Relaxed structures: amorphous Si72Al28 oxynitride with 23% N

A learned potential made each cell by melting and quenching, and DFT then relaxed it at 0 K.

A cell of the glass, with its volume free (Al10N14O48Si27), relaxed in r2SCAN+rVV10:
99
Lattice="10.7442 0 0 0 10.7442 0 0 0 10.7442" pbc="T T T"
Si 0.776 10.72 0.028
O 0.982 4.422 0.077
Si 4.034 6.485 0.27
O 1.297 9.207 0.319
Si 4.175 1.655 0.35
O 7.309 7.061 0.389
Si 8.778 7.852 0.426
O 8.369 9.424 0.367
N 5.612 2.554 0.493
O 2.505 6.825 0.74
O 10.106 3.029 1.199
O 5.036 5.794 1.321
Si 1.995 8.238 1.453
N 5.947 10.293 1.478
N 0.697 0.762 1.578
O 8.535 0.805 1.747
Si 0.771 4.004 1.655
Al 6.747 5.904 1.715
O 9.434 7.31 1.733
N 3.546 0.966 1.776
Si 6.511 2.862 1.822
O 7.301 4.2 1.755
Si 9.95 1.52 2.055
O 1.962 3.039 2.147
N 3.339 8.949 2.195
Si 4.407 10.275 2.259
Si 2.037 1.436 2.426
Si 7.199 0.189 2.534
O 1.066 7.875 2.696
N 0.396 5.024 2.917
Al 10.514 6.788 2.919
O 6.598 1.745 2.965
O 7.415 6.294 3.265
O 9.952 1.841 3.611
O 7.463 9.899 3.678
Si 3.531 8.775 3.914
O 4.619 10.062 3.88
O 1.864 1.222 4.029
O 4.091 7.328 4.36
O 8.42 4.017 4.452
Si 8.184 5.606 4.491
Si 0.49 5.042 4.653
N 9.897 6.288 4.731
O 2.315 9.218 4.886
Al 9.407 2.718 4.987
Si 1.754 2.2 5.307
O 1.8 5.644 5.343
Al 7.127 9.179 5.283
O 3.055 3.129 5.364
N 0.352 3.47 5.551
O 8.741 8.576 5.643
O 7.387 6.088 5.801
Si 4.588 7.169 5.954
O 5.846 8.18 5.972
Al 3.041 4.701 6.126
Si 9.79 7.477 6.101
O 6.937 10.693 6.144
O 0.534 8.029 6.389
Si 2.021 8.642 6.381
O 8.928 1.842 6.484
N 4.55 5.558 6.54
N 1.228 1.532 6.82
O 3.297 7.772 6.811
Si 7.894 0.663 7.119
O 7.971 4.242 7.306
Si 0.754 3.098 7.374
Si 7.739 5.86 7.376
N 9.285 6.611 7.507
O 2.039 9.805 7.492
O 3.53 1.359 7.927
Si 2.09 0.559 7.953
O 7.204 1.899 7.999
Si 8.599 2.99 8.045
N 2.265 3.895 7.989
O 8.663 10.474 8.22
Al 5.038 5.247 8.251
N 10.256 3.169 8.48
N 6.548 6.21 8.518
Si 3.525 2.813 8.625
O 5.077 3.421 8.605
O 0.935 6.373 8.832
Si 10.094 6.554 9.006
O 6.503 9.267 9.432
O 1.634 0.584 9.526
Al 1.95 5.151 9.457
Al 6.543 2.44 9.614
O 8.159 3.186 9.735
O 3.718 5.487 9.673
Al 6.285 7.557 9.67
O 9.677 7.92 9.811
Si 8.588 10.466 9.854
O 9.435 5.469 10.01
O 4.652 0.408 10.101
O 10.024 0.326 10.243
O 7.255 0.719 10.189
O 3.185 2.606 10.223
Al 9.839 3.805 10.214
O 4.705 7.764 10.351
Si 6.014 10.354 10.51

A cell of the glass, with its volume free (Al10N14O48Si27), relaxed in r2SCAN+rVV10:
99
Lattice="10.854 0 0 0 10.854 0 0 0 10.854" pbc="T T T"
O 10.201 8.577 0.102
O 3.178 9.771 0.191
Al 9.405 4.734 0.329
O 5.009 7.989 0.315
O 7.664 4.348 0.402
Si 3.945 0.313 0.642
Al 8.547 8.344 0.633
Si 7.093 2.689 0.673
O 3.113 1.685 0.834
N 1.374 6.767 0.755
N 0.416 2.117 0.904
Si 1.237 5.091 1.101
O 7.385 9.859 1.061
Si 4.063 8.87 1.289
Si 1.887 2.274 1.773
O 8.353 2.297 1.818
O 6.03 2.522 1.916
N 4.775 10.336 1.887
N 10.477 5.067 1.962
Al 9.963 1.71 2.139
N 2.124 3.996 2.126
N 8.446 7.228 2.141
O 1.567 9.552 2.107
Al 1.623 7.842 2.222
Si 6.358 10.097 2.409
O 3.498 7.88 2.495
O 10.211 0.082 2.728
Si 9.802 6.497 2.871
O 1.752 1.189 3.022
O 6.172 8.611 2.996
Si 0.9 10.636 3.027
Al 7.15 2.022 3.215
O 7.015 0.302 3.341
Si 7.233 7.415 3.342
O 10.18 2.769 3.493
N 0.217 7.523 3.468
Si 10.467 4.285 3.695
O 6.143 6.287 3.661
Si 2.489 4.405 3.763
O 3.268 5.778 3.944
Al 4.535 6.934 4.003
O 9.352 5.453 4.093
O 3.346 3.085 4.18
O 8.082 8.129 4.554
O 1.021 9.896 4.61
N 1.008 4.492 4.683
O 7.67 2.364 4.838
Si 0.324 8.323 4.939
O 10.032 1.18 5.505
O 4.662 7.646 5.645
Si 3.422 2.62 5.714
Si 8.292 9.168 5.744
O 4.247 1.221 5.794
O 9.966 9.179 5.818
Si 8.488 1.438 5.876
O 7.861 10.715 5.854
Al 0.16 10.772 5.993
O 0.972 7.536 6.163
Si 1.005 4.122 6.413
N 1.891 2.595 6.533
O 4.255 3.787 6.462
O 7.536 8.475 6.99
O 5.291 10.097 7.048
O 10.379 4.118 7.054
Si 4.422 7.39 7.202
O 1.161 0.053 7.336
Si 4.655 0.718 7.288
N 2.019 5.298 7.282
N 8.47 1.966 7.514
Si 1.621 6.964 7.569
Si 3.595 4.645 7.688
O 4.646 5.891 7.696
O 2.981 7.863 7.735
Si 1.873 1.417 7.843
Si 6.513 9.379 7.852
O 5.833 1.688 8.052
Al 9.119 3.588 8.131
N 3.443 1.091 8.384
O 5.528 8.091 8.467
Si 7.425 1.285 8.617
O 7.674 4.511 8.599
O 0.73 7.321 8.875
N 7.251 10.423 8.878
O 0.963 2.061 9.021
O 3.674 3.77 9.016
Al 4.564 2.29 9.38
Si 6.703 4.583 9.846
O 9.789 3.473 9.88
O 5.788 5.868 10.013
Si 5.971 7.441 10.019
O 7.469 7.887 10.189
N 7.651 1.63 10.294
Si 0.43 2.879 10.262
O 5.798 3.304 10.308
O 9.794 6.163 10.366
Si 0.142 7.259 10.407
O 5.125 0.747 10.465
O 1.197 4.314 10.521
Al 6.837 0.03 10.574

A cell of the glass, with its volume free (Al11N15O50Si28), relaxed in r2SCAN+rVV10:
104
Lattice="10.9141 0 0 0 10.9141 0 0 0 10.9141" pbc="T T T"
N 5.085 0.467 0.094
Al 0.027 4.659 0.237
O 2.828 6.98 0.161
O 7.878 2.407 0.317
O 7.388 10.494 0.297
Si 6.145 6.923 0.43
O 1.727 4.376 0.476
O 10.862 6.382 0.598
Si 10.248 8.063 0.599
N 3.401 2.066 0.81
Al 6.838 1.176 0.942
O 5.062 5.928 1.112
O 10.336 3.161 1.31
Al 1.638 6.614 1.291
Si 3.803 0.475 1.373
Si 2.594 3.404 1.441
O 2.623 10.281 1.362
O 0.89 8.281 1.591
O 7.127 7.302 1.659
O 9.308 8.527 1.911
O 6.26 2.145 2.314
Si 1.733 9.416 2.417
N 3.636 4.253 2.495
Si 4.827 5.433 2.611
Si 7.834 8.388 2.605
N 1.707 2.709 2.774
Si 0.006 2.772 2.845
O 6.89 9.724 2.795
N 4.503 0.307 2.92
O 1.352 5.922 2.852
O 0.736 10.35 3.203
O 10.207 1.441 3.361
O 4.259 6.698 3.44
Si 5.326 1.716 3.548
O 6.173 5.034 3.451
O 2.627 8.655 3.52
O 10.473 4.092 3.689
Si 2.898 3.459 3.829
Si 5.657 10.261 3.753
Si 0.705 5.215 4.114
Si 10.618 0.116 4.224
N 7.729 7.722 4.278
Si 3.727 7.872 4.384
N 4.299 2.716 4.522
O 9.369 10.065 4.517
Al 7.069 5.969 4.552
N 6.245 0.711 4.653
N 5.064 8.946 4.664
N 1.94 4.325 4.927
O 0.007 6.201 5.148
O 8.689 2.155 5.256
O 8.398 5.187 5.436
Si 6.39 8.247 5.442
Al 8.833 8.796 5.512
O 0.401 0.402 5.655
Si 7.24 1.485 5.743
O 3.368 7.171 5.81
Si 8.326 3.598 5.929
O 6.019 6.697 5.937
N 6.67 3.18 5.982
Si 4.986 3.257 6.01
O 4.076 4.644 6.349
Al 9.753 6.086 6.372
O 1.657 9.034 6.435
Si 2.348 4.491 6.545
N 7.279 9.168 6.464
O 9.627 7.828 6.725
O 2.672 0.516 6.823
Si 1.286 10.554 6.81
O 9.45 3.756 7.115
Al 4.589 6.314 7.104
O 7.547 0.784 7.167
O 4.64 2.192 7.162
Al 2.114 7.519 7.227
O 1.717 5.746 7.28
O 2.182 3.102 7.357
Si 3.137 1.806 7.622
Si 7.423 10.19 7.78
O 9.46 5.949 8.163
O 3.665 7.39 8.222
O 5.322 5.352 8.355
N 0.609 10.6 8.369
O 8.834 9.798 8.538
Si 9.073 4.398 8.602
Al 9.785 7.753 8.576
O 0.736 7.887 8.636
O 7.518 3.999 8.713
O 6.195 10.174 8.82
O 3.315 1.594 9.192
Si 1.212 9.342 9.341
Si 6.184 4.595 9.438
Al 10.058 10.709 9.447
O 2.747 9.377 9.691
N 9.9 3.878 9.927
Al 3.705 7.925 9.95
O 5.341 3.272 10.051
O 9.243 7.75 10.243
Si 4.375 1.978 10.33
O 10.004 1.166 10.418
O 6.828 5.775 10.383
Si 6.055 9.942 10.437
O 0.022 9.464 10.567
N 5.445 8.341 10.653
Si 9.414 2.548 10.893

A cell of the glass, with its volume free (Al11N15O50Si28), relaxed in r2SCAN+rVV10:
104
Lattice="11.0542 0 0 0 11.0542 0 0 0 11.0542" pbc="T T T"
Al 6.625 8.299 0.027
Si 1.489 1.588 0.291
O 7.686 6.976 0.255
O 3.103 1.745 0.505
N 6.101 4.785 0.602
Si 7.66 5.426 0.601
O 2.792 9.314 0.592
O 10.449 6.717 0.719
O 5.107 7.998 0.677
O 7.552 1.452 0.808
Si 9.114 1.507 1.142
O 7.186 9.6 1.385
Si 3.863 8.565 1.485
Si 8.902 9.516 1.459
O 5.237 2.499 1.646
O 9.51 11.01 1.644
O 0.78 1.692 1.724
Si 3.647 2.384 1.865
N 8.594 5.322 2.063
Al 6.715 1.852 2.24
Si 9.783 6.579 2.166
O 3.237 7.191 2.212
Al 5.542 4.25 2.259
N 9.389 2.475 2.529
N 3.418 4.031 2.523
N 9.228 8.233 2.612
N 4.554 9.831 2.56
Si 6.223 10.051 2.748
O 7.008 3.431 3.049
Si 3.596 5.782 2.969
Si 8.616 3.904 3.057
O 10.967 6.009 3.131
O 6.498 0.501 3.241
N 3.212 1.457 3.214
Al 10.962 1.758 3.185
N 5.268 5.694 3.391
Si 3.631 10.915 3.617
O 7.022 9.252 3.911
O 2.255 10.043 3.87
Al 2.618 3.041 4.038
Si 8.403 8.464 4.098
O 0.733 3.089 4.176
O 2.475 5.763 4.163
O 10.692 0.465 4.317
Si 0.947 6.286 4.348
O 0.9 7.896 4.441
N 9.155 4.366 4.592
O 7.788 6.985 4.574
Si 5.988 6.458 4.705
Si 1.817 9.067 5.038
O 5.135 7.745 5.058
O 9.326 9.338 5.132
O 4.375 10.858 5.073
Si 10.703 3.957 5.172
O 3.422 2.955 5.541
Si 10.307 10.586 5.53
N 0.474 5.339 5.678
Al 8.29 5.575 5.684
N 6.487 5.489 6.055
O 0.694 9.9 6.097
Al 5.513 0.134 6.256
O 10.304 2.939 6.353
N 2.739 8.565 6.353
Al 4.538 8.287 6.577
O 9.743 0.396 6.807
Si 4.291 2.737 6.836
N 5.692 1.799 6.898
O 9.21 6.242 6.975
O 5.847 9.6 7.023
O 4.408 4.426 7.379
Al 0.711 5.874 7.378
Si 10.028 1.845 7.466
Si 5.632 5.64 7.503
N 0.266 7.675 7.542
Si 1.47 8.885 7.476
O 8.477 8.77 7.63
O 4.815 6.999 7.699
Si 9.585 7.554 7.835
O 3.325 2.492 8.164
Si 7.144 9.577 8.187
O 7.361 0.107 8.294
Al 6.833 1.754 8.382
O 0.307 1.943 8.364
O 8.666 2.4 8.406
N 1.697 4.632 8.359
Si 3.26 4.069 8.633
O 2.085 9.734 8.645
O 6.333 5.213 8.896
Si 0.737 3.385 9.062
O 10.365 4.162 9.125
O 9.523 7.089 9.371
O 6.592 8.936 9.507
O 6.192 2.751 9.622
Si 9.18 3.301 9.822
O 4.066 4.385 9.974
Si 5.72 4.228 10.106
O 0.607 8.42 10.289
Al 1.709 9.731 10.374
O 1.288 2.989 10.497
O 8.346 4.423 10.533
O 1.076 0.26 10.608
Si 10.266 7.805 10.604
O 9.727 2.123 10.794
O 9.274 9.044 11.039

A cell of the glass, with its volume free (Al11N15O50Si28), relaxed in r2SCAN+rVV10:
104
Lattice="11.1222 0 0 0 11.1222 0 0 0 11.1222" pbc="T T T"
Si 10.744 2.267 0.047
Si 7.266 9.769 0.024
N 0.647 0.944 0.39
O 2.522 5.814 0.47
O 6.782 6.482 0.556
Al 10.335 7.096 0.555
O 4.314 8.358 0.568
N 10.472 8.935 0.593
N 2.334 10.293 0.565
O 6.221 10.817 0.613
O 7.619 8.82 1.297
N 9.842 2.609 1.427
Al 5.768 3.53 1.392
Si 3.141 9.043 1.405
O 5.124 1.928 1.483
Si 1.534 0.245 1.658
Al 10.941 4.138 1.705
Si 7.418 7.301 1.764
Si 6.076 0.724 1.876
N 0.164 6.148 1.887
Si 1.925 6.327 1.862
O 8.984 6.707 1.877
O 2.082 7.922 1.928
O 4.521 4.549 1.99
O 7.501 1.423 2.139
Si 10.455 9.744 2.156
O 9.457 11.024 2.308
Si 9.08 1.507 2.433
O 2.34 1.302 2.534
O 0.719 10.412 2.679
O 3.662 9.649 2.815
O 6.885 3.837 2.91
Si 10.238 6.905 3.108
O 6.701 7.005 3.135
O 2.475 5.545 3.158
O 10.212 8.521 3.197
O 5.683 -0.001 3.282
O 0.297 3.863 3.315
Si 3.733 4.528 3.387
Al 6.442 5.433 3.781
N 9.192 2.345 3.978
O 3.267 3.093 4.006
Si 4.454 10.364 4.007
Si 2.49 1.688 4.093
Si 7.825 3.344 4.245
Si 10.773 3.007 4.489
N 4.836 5.121 4.511
O 8.037 4.985 4.627
O 10.156 6.366 4.568
N 3.346 0.329 4.85
N 0.968 1.907 4.921
O 5.013 9.279 5.128
O 6.945 2.981 5.578
O 10.382 3.878 5.8
Al 9.431 5.365 5.818
Si 4.385 5.407 6.081
O 3.89 6.945 6.152
Si 4.423 8.424 6.418
Si 3.103 10.889 6.443
Si 0.855 1.673 6.583
O 3.174 4.501 6.68
O 3.096 9.305 6.739
O 1.511 0.078 6.879
Si 6.833 3.904 6.946
O 5.766 5.16 6.924
O 10.596 9.363 6.966
N 10.479 1.103 7.205
O 8.27 4.702 7.191
O 8.045 8.459 7.184
O 9.825 6.62 7.295
O 4.076 0.541 7.456
Si 9.587 8.238 7.552
N 1.284 2.812 7.744
O 5.376 8.254 7.728
Si 0.006 10.735 7.687
Si 2.393 4.054 8.041
O 6.453 2.978 8.156
Al 10.548 2.569 8.328
Al 6.938 7.961 8.39
Al 9.032 5.576 8.602
O 10.27 4.292 8.73
N 1.712 5.322 9.001
Si 3.998 0.315 9.095
O 3.722 3.864 9.161
O 7.383 6.285 9.178
O 9.594 8.394 9.194
O 2.444 0.722 9.408
O 4.098 9.876 9.415
N 0.218 10.359 9.364
Al 5.334 2.98 9.47
O 4.995 1.327 9.784
O 9.994 1.911 9.806
Si 0.292 4.894 9.832
O 4.793 6.486 9.872
Al 4.761 8.434 10.033
O 6.57 8.797 9.971
Al 3.243 5.4 10.099
O 10.28 6.123 10.211
Si 10.032 9.611 10.222
Si 6.243 5.716 10.374
Si 1.456 11.057 10.39
O 8.602 10.4 10.472
N 6.041 4.111 10.751
N 0.425 3.819 11.114
